Relaxed structures from a DFT study of gaseous SiBr(NMe2); name: bromo(dimethylamido)silicon

They can include metastable forms and fragments. An ion may have rearranged or come apart. Learned potentials proposed many of the starting structures.

The neutral form of SiBr(NMe2) (1 Br, 2 C, 6 H, 1 N and 1 Si atoms, singlet), relaxed in ωB97X-D3(BJ):
11
pbc="F F F"
Si 0.951 1.636 -0.795
Br 3.108 1.075 -0.343
C 0.528 -0.899 0.521
N 0.094 0.311 -0.157
C -1.359 0.37 -0.301
H 1.61 -0.916 0.615
H 0.207 -1.783 -0.042
H 0.083 -0.953 1.521
H -1.846 0.355 0.68
H -1.652 1.289 -0.817
H -1.724 -0.483 -0.882

The cation of SiBr(NMe2) (1 Br, 2 C, 6 H, 1 N and 1 Si atoms, charge +1, doublet), relaxed in ωB97X-D3(BJ):
11
pbc="F F F"
Si 1.069 1.454 -0.695
Br 3.19 1.347 -0.469
C 0.508 -0.949 0.549
N 0.068 0.276 -0.143
C -1.393 0.389 -0.319
H 1.593 -0.97 0.645
H 0.18 -1.817 -0.025
H 0.058 -0.975 1.543
H -1.874 0.388 0.66
H -1.648 1.315 -0.839
H -1.751 -0.457 -0.907

The anion of SiBr(NMe2) (1 Br, 2 C, 6 H, 1 N and 1 Si atoms, charge -1, doublet), relaxed in ωB97X-D3(BJ):
11
pbc="F F F"
Si -0.23 1.162 1.765
Br 0.906 -0.844 2.749
C 0.976 0.51 -0.66
N -0.265 0.587 0.079
C -1.15 -0.504 -0.269
H 1.624 1.345 -0.381
H 1.525 -0.424 -0.451
H 0.793 0.559 -1.746
H -0.705 -1.487 -0.04
H -2.08 -0.42 0.298
H -1.395 -0.486 -1.344
